Relaxed point defects in Se2In3Te (P63cm)

Each is one defect in a periodic cell, named by the atoms that it adds and removes. Nearby atoms may have rearranged, and its site needn't be the most stable one. Unless it was free, the lattice is the bulk crystal's, which may come from another functional.

Se in place of one In atom (In35Se25Te12, charge -1), loosely relaxed in r2SCAN+rVV10:
72
Lattice="10.7163 6.187 0 0 12.3741 0 0 0 17.1625" pbc="T T T"
Se 1.241 6.363 0.041
Se 8.396 6.209 0.076
Se 4.78 8.306 0.061
Se 8.37 10.313 0.148
Se 1.251 10.379 0.1
Se 8.505 14.562 0.057
In 2.556 12.62 0.723
In 2.41 4.23 1.108
In 6.06 14.489 1.08
In 5.985 6.229 1.235
In 5.938 10.387 1.313
In 9.58 12.433 1.26
In 9.607 8.24 1.368
In 2.468 8.359 1.418
In 9.619 16.624 1.436
Se 2.378 12.317 3.247
In 6.001 14.288 3.84
In 2.343 4.102 3.873
In 5.873 6.142 4.01
In 9.477 12.322 4.027
In 5.756 10.368 4.104
In 9.675 7.975 4.158
In 2.464 8.25 4.229
In 9.6 16.631 4.249
Te 3.375 14 4.91
Se 3.545 6.009 5.24
Se 7.126 12.355 5.213
Te 7.125 8.241 5.365
Te 6.991 16.368 5.438
Te 0.032 4.067 5.455
Te 10.676 14.364 5.528
Se 10.506 6.129 5.727
Te 3.618 10.151 5.842
Se 5.939 6.163 8.526
Se 2.379 4.086 8.569
Se 2.348 8.207 8.577
Se 9.497 8.265 8.573
Se 5.975 10.298 8.575
Se 9.503 12.347 8.587
Se 2.371 12.385 8.582
Se 5.907 14.406 8.555
Se 9.483 16.456 8.576
In 8.317 6.177 9.749
In 4.753 8.226 9.735
In 1.154 2.049 9.795
In 4.757 4.111 9.779
In 1.167 6.144 9.794
In 1.165 10.299 9.754
In 8.323 10.302 9.835
In 4.752 12.338 9.795
In 8.29 14.398 9.787
In 8.376 6.22 12.542
In 4.735 8.213 12.526
In 1.151 10.382 12.534
In 1.126 2.056 12.574
In 4.745 4.209 12.56
In 1.236 6.2 12.573
In 8.304 10.38 12.604
In 4.828 12.377 12.572
In 8.289 14.403 12.567
Se 3.57 6.212 13.81
Se 10.704 6.199 13.803
Se 7.143 12.398 13.847
Te 3.564 2.086 13.995
Te 7.15 4.152 14.032
Te 7.119 8.258 14.045
Te 3.557 10.311 14.01
Te 10.707 14.466 14.013
Te 10.706 10.355 14.071
Se 4.99 12.403 16.932
Se 1.127 2.241 16.998
Se 4.81 4.18 17.092

Se in place of one In atom (In35Se25Te12, charge -3), loosely relaxed in r2SCAN+rVV10:
72
Lattice="10.7163 6.187 0 0 12.3741 0 0 0 17.1625" pbc="T T T"
Se 4.842 4.054 0.011
Se 8.461 6.112 0.013
Se 1.311 6.12 0.08
Se 8.457 10.168 0.114
Se 8.41 14.41 0.111
In 2.399 3.805 1.128
In 2.411 8.303 1.112
In 5.993 10.396 1.051
In 5.927 14.243 1.118
In 6.062 6.133 1.196
In 9.96 8.008 1.232
In 9.614 12.29 1.164
In 9.804 16.478 1.157
Se 1.868 13.096 2.04
In 2.437 4.048 3.9
In 2.442 8.203 3.899
In 5.948 10.368 3.854
In 9.503 12.329 3.943
In 5.916 14.278 3.916
In 9.645 16.573 3.949
In 5.906 6.138 3.969
In 9.521 8.139 3.98
In 2.17 12.431 4.414
Se 3.559 6.157 5.156
Se 7.169 12.318 5.202
Te 7.177 16.401 5.334
Te 0.035 4.074 5.419
Te 0.039 8.217 5.413
Te 7.054 8.259 5.418
Se 10.49 6.177 5.524
Te 3.602 10.27 5.473
Te 3.652 2.138 5.623
Se 5.938 6.193 8.542
Se 5.903 10.321 8.526
Se 9.495 12.391 8.538
Se 2.342 4.156 8.61
Se 2.36 8.284 8.552
Se 9.501 8.274 8.576
Se 2.347 12.392 8.628
Se 5.95 14.439 8.597
Se 9.508 16.495 8.602
In 1.145 2.093 9.828
In 4.744 4.139 9.784
In 1.147 6.237 9.787
In 8.312 6.199 9.784
In 4.738 8.253 9.765
In 1.164 10.307 9.835
In 8.275 10.339 9.762
In 4.753 12.366 9.808
In 8.321 14.423 9.812
In 8.305 10.429 12.531
In 1.133 2.083 12.611
In 4.715 4.193 12.562
In 1.152 6.247 12.56
In 8.372 6.225 12.568
In 4.712 8.245 12.553
In 1.141 10.357 12.625
In 4.822 12.392 12.594
In 8.311 14.403 12.587
Se 3.527 6.22 13.764
Se 10.695 6.221 13.82
Se 7.141 12.403 13.841
Te 3.567 2.088 14.036
Te 7.121 4.16 14.027
Te 7.129 8.302 14.006
Te 3.567 10.334 14.061
Te 10.665 10.378 14.062
Te 10.671 14.462 14.111
Se 1.05 2.39 16.593
Se 4.906 12.325 16.922
Se 1.27 10.192 16.976
Se 4.857 8.184 17.16

Se in place of one In atom (In35Se25Te12, charge -2, atomic moments summing to 0.6 μB), relaxed in r2SCAN+rVV10:
72
Lattice="10.7163 6.187 0 0 12.3741 0 0 0 17.1625" pbc="T T T"
Se 8.4 6.23 0.068
Se 1.247 6.313 0.078
Se 4.786 8.324 0.057
Se 8.436 14.541 0.086
Se 8.368 10.307 0.173
In 2.463 12.462 0.765
In 2.426 4.199 1.196
In 5.989 6.244 1.245
In 5.998 14.475 1.167
In 5.916 10.416 1.316
In 9.574 12.435 1.261
In 9.636 8.237 1.376
In 2.431 8.428 1.353
In 9.673 16.615 1.352
Se 2.369 11.952 3.188
In 5.9 14.338 3.941
In 2.441 4.07 3.971
In 5.904 6.184 4.021
In 9.471 12.366 4.023
In 5.749 10.431 4.108
In 9.721 8.019 4.173
In 2.487 8.345 4.163
In 9.755 16.716 4.16
Te 3.403 14.106 5.148
Se 3.566 6.11 5.211
Se 7.135 12.396 5.231
Te 7.153 8.299 5.345
Te 7.124 16.428 5.36
Te 0.045 4.134 5.451
Te 10.712 14.416 5.483
Se 10.504 6.181 5.776
Te 3.653 10.152 5.893
Se 5.936 6.162 8.509
Se 5.909 14.412 8.526
Se 2.364 4.093 8.565
Se 2.34 8.205 8.576
Se 9.49 8.262 8.56
Se 5.971 10.297 8.571
Se 2.353 12.377 8.583
Se 9.502 12.35 8.578
Se 9.481 16.454 8.57
In 8.311 6.175 9.738
In 4.748 8.221 9.723
In 1.143 2.05 9.789
In 4.749 4.107 9.755
In 1.158 6.142 9.798
In 1.154 10.291 9.763
In 8.324 10.305 9.83
In 4.745 12.349 9.772
In 8.277 14.398 9.772
In 4.736 4.192 12.544
In 8.368 6.202 12.537
In 4.732 8.203 12.516
In 1.135 10.353 12.547
In 1.118 2.048 12.575
In 1.22 6.166 12.579
In 8.316 10.369 12.606
In 4.817 12.372 12.554
In 8.269 14.382 12.554
Se 3.566 6.2 13.798
Se 10.695 6.186 13.801
Se 7.127 12.38 13.84
Te 3.56 2.075 13.994
Te 7.137 4.135 14.027
Te 7.114 8.246 14.038
Te 3.556 10.302 13.997
Te 10.679 14.429 14.013
Te 10.704 10.328 14.105
Se 1.164 2.21 17.044
Se 1.187 10.283 17.01
Se 4.941 12.413 16.959
Se 4.809 4.187 17.125
